Relaxed surfaces of GdMoO5 (P21/c)

Miller indices refer to the conventional cell with roughly a = 5.4 Å, b = 12.7 Å, c = 7.0 Å, beta = 116.6°. A slab's termination, or an adsorbate's site, needn't be the most stable one. Unless it was free, the lattice is the bulk crystal's, which may come from another functional.

A (010) slab (4 Gd, 4 Mo and 20 O atoms), relaxed in r2SCAN:
28
Lattice="5.3237 0 0 2.2416 6.2033 0 0 0 28.2555" pbc="T T F"
O 3.122 1.435 7.805
O 3.679 5.683 8.862
Mo 2.539 0.799 9.252
O 1.588 2.137 10.076
O 3.99 0.163 10.204
Gd 2.303 4.403 10.307
O 4.208 3.195 10.423
O 3.515 5.94 11.66
Gd 5.286 1.713 11.755
O 3.664 3.352 11.807
O 6.143 4.077 12.079
Mo 4.911 5.259 12.68
O 3.614 0.49 12.941
O 5.925 1.671 13.99
O 4.384 4.773 14.266
O 2.074 3.592 15.314
Mo 1.129 2.158 15.575
O 2.36 0.975 16.176
O 5.205 0.251 16.448
Gd 3.745 4.815 16.5
O 5.057 2.839 16.595
O 0.425 0.093 17.832
Gd 3.845 1.302 17.948
O 2.45 3.265 18.051
O 5.372 5.24 18.18
Mo 6.323 3.901 19.003
O 5.221 2.581 19.392
O 6.906 4.536 20.451

A (100) slab (12 Gd, 12 Mo and 60 O atoms), relaxed in r2SCAN:
84
Lattice="6.9268 0 0 0 12.5957 0 0 0 31.8823" pbc="T T F"
O 4.687 7.988 7.705
O 1.253 10.929 7.688
O 0.151 7.211 8.952
O 3.636 11.661 8.974
Mo 5.454 7.886 9.203
Mo 2.002 11.005 9.196
O 2.144 9.343 9.831
O 5.623 9.535 9.859
O 4.302 6.834 10.261
O 0.853 12.058 10.252
Gd 1.879 7.213 10.491
Gd 5.362 11.674 10.523
O 3.775 0.798 11.217
O 0.3 5.512 11.228
O 6.901 6.893 11.692
O 3.457 12.02 11.706
Gd 1.616 0.705 12.089
Gd 5.075 5.597 12.088
O 6.168 0.673 12.243
O 1.276 3.036 12.317
O 4.728 3.292 12.264
O 2.689 5.669 12.258
O 2.317 8.426 12.474
O 5.791 10.493 12.514
Mo 4.912 1.734 13.075
Mo 1.453 4.599 13.109
O 1.282 11.487 13.454
O 4.689 7.277 13.627
O 3.342 1.102 13.749
O 6.812 5.242 13.776
Mo 3.088 8.049 13.976
Mo 6.598 10.853 14.011
O 5.748 2.059 14.561
O 2.316 4.316 14.593
O 6.832 9.295 14.742
O 3.392 9.581 14.73
O 5.344 11.865 14.899
O 1.928 7.073 14.977
Gd 2.99 11.826 15.193
Gd 6.455 7.061 15.293
O 1.192 0.6 15.517
O 4.829 5.525 15.898
O 0.824 11.823 15.984
O 4.46 6.897 16.366
Gd 6.124 0.763 16.59
Gd 2.663 5.528 16.69
O 3.724 0.775 16.906
O 0.309 5.567 16.984
O 5.748 2.997 17.14
O 2.261 3.283 17.153
O 6.831 8.357 17.321
O 3.337 10.614 17.29
Mo 2.565 1.752 17.906
Mo 5.981 4.555 17.872
O 2.31 7.4 18.133
O 5.767 11.539 18.107
O 0.963 0.98 18.255
O 4.371 5.189 18.428
Mo 0.741 8.032 18.807
Mo 4.199 10.897 18.773
O 3.335 2.129 19.408
O 6.788 4.196 19.368
O 6.412 6.971 19.639
O 4.377 9.334 19.565
O 0.924 9.59 19.618
O 2.963 11.967 19.624
Gd 4.036 7.003 19.793
Gd 0.577 11.895 19.794
O 5.678 0.595 20.191
O 2.195 5.723 20.176
O 1.878 7.096 20.665
O 5.353 11.81 20.655
Gd 3.774 0.916 21.391
Gd 0.29 5.376 21.359
O 1.351 0.536 21.622
O 4.8 5.76 21.63
O 0.03 3.237 22.024
O 3.508 3.045 22.051
Mo 0.198 1.588 22.679
Mo 3.651 4.707 22.686
O 5.501 0.913 22.93
O 2.017 5.363 22.908
O 0.965 1.69 24.177
O 4.4 4.631 24.194

A (102) slab (20 Gd, 20 Mo and 100 O atoms), relaxed in r2SCAN:
140
Lattice="12.5957 0 0 0 15.066 0 0 0 28.0617" pbc="T T F"
O 7.864 4.295 7.551
O 11.701 11.182 7.899
O 3.409 2.561 9.119
O 6.871 0.024 9.225
Gd 5.551 1.822 9.207
Mo 7.921 4.688 9.201
O 0.566 7.241 9.17
O 2.729 10.076 9.215
O 0.839 4.106 9.301
O 11.739 7.72 9.278
Gd 0.487 9.479 9.259
O 5.325 11.607 9.257
Mo 11.002 12.019 9.271
O 9.259 12.386 9.253
O 6.817 6.057 9.413
O 5.449 14.644 9.422
O 11.982 13.448 9.572
O 9.614 5.032 9.666
O 10.613 1.882 9.829
O 0.932 1.286 10.014
Mo 1.831 2.804 9.975
O 7.191 3.16 9.991
O 5.29 8.831 9.981
O 8.552 9.412 10.028
Mo 4.344 10.317 9.989
Gd 7.041 12.963 10.095
Gd 11.812 5.624 10.194
O 11.482 10.732 10.451
Gd 5.69 6.883 11.245
O 3.005 14.675 11.186
Gd 0.636 14.382 11.316
O 5.326 1.516 11.386
O 3.335 7.354 11.386
Mo 10.849 2.139 11.481
O 0.9 9.071 11.489
O 2.149 3.212 11.641
O 11.815 3.689 11.639
Mo 8.114 9.634 11.647
O 7.063 11.153 11.579
O 4.098 10.759 11.662
O 5.538 4.652 11.805
O 8.298 13.95 11.864
Mo 4.544 15.009 11.95
O 6.939 5.133 12.008
O 0.802 6.123 12.008
O 10.706 6.634 12.043
O 0.753 12.216 12.044
O 5.575 13.527 11.973
O 11.622 0.642 12.205
O 9.242 2.317 12.167
Mo 1.789 7.628 12.157
O 7.394 8.034 12.178
O 11.993 12.779 12.331
Gd 7.053 2.941 12.382
O 9.625 9.893 12.506
Gd 11.824 10.561 12.719
Gd 0.813 4.09 13.419
Gd 5.512 11.561 13.412
O 4.19 0.282 13.596
O 7.034 0.784 13.551
Mo 8.048 14.311 13.56
O 3.009 4.858 13.659
O 5.369 6.502 13.723
Mo 10.915 6.893 13.754
O 2.067 7.956 13.825
O 5.668 9.354 13.807
O 3.331 12.348 13.837
O 1.085 14.154 13.821
O 11.873 8.461 13.855
O 7.031 9.944 14.004
O 0.733 1.929 14.058
O 5.576 3.412 14.206
O 8.365 3.918 14.236
O 7.383 12.786 14.241
O 9.629 14.591 14.225
O 11.966 2.52 14.255
Mo 4.618 4.981 14.308
O 11.666 5.371 14.339
O 9.307 7.015 14.402
O 0.737 11.089 14.511
O 10.487 11.591 14.465
Mo 1.75 12.628 14.502
Gd 11.81 0.312 14.649
Gd 7.111 7.783 14.642
Gd 5.526 1.312 15.343
O 3.327 1.981 15.555
Gd 0.755 8.933 15.68
O 5.695 14.161 15.73
O 1.096 3.839 15.884
Mo 8.087 4.245 15.905
O 2.944 9.556 15.895
O 5.325 11.231 15.857
O 4.408 5.239 16.018
O 7.051 14.723 16.017
O 7.1 5.75 16.054
O 0.641 6.74 16.054
Mo 10.842 11.931 16.112
O 11.873 13.412 16.089
O 2 12.989 16.198
O 11.835 7.221 16.257
O 10.396 1.114 16.4
Mo 1.816 2.239 16.415
O 5.517 8.184 16.423
O 8.447 8.661 16.421
O 0.766 0.72 16.483
O 7.198 2.802 16.572
Mo 4.551 9.734 16.581
O 9.633 4.52 16.676
O 11.623 10.357 16.675
Gd 6.934 12.557 16.746
Gd 11.987 4.99 16.816
O 9.303 12.264 16.876
O 5.184 1.141 17.61
Gd 5.514 6.249 17.867
O 2.254 2.461 18.034
O 7.23 10.587 18.048
Gd 0.743 13.976 17.967
Mo 10.641 1.556 18.073
O 11.588 3.042 18.081
O 0.893 8.713 18.071
Mo 8.129 9.069 18.087
O 4.315 9.991 18.233
O 3.316 6.841 18.396
O 5.684 13.491 18.49
O 0.52 5.816 18.649
O 11.747 12.296 18.64
O 11.622 0.266 18.805
O 9.027 1.797 18.846
Gd 6.785 2.394 18.803
O 5.441 4.153 18.784
O 7.137 7.768 18.761
O 0.573 11.849 18.837
O 2.961 14.553 18.808
Mo 4.704 14.921 18.791
O 6.863 4.632 18.892
Mo 1.623 7.185 18.86
O 9.707 9.312 18.942
Gd 11.849 10.052 18.854
O 5.403 0.691 20.163
O 1.566 7.578 20.511
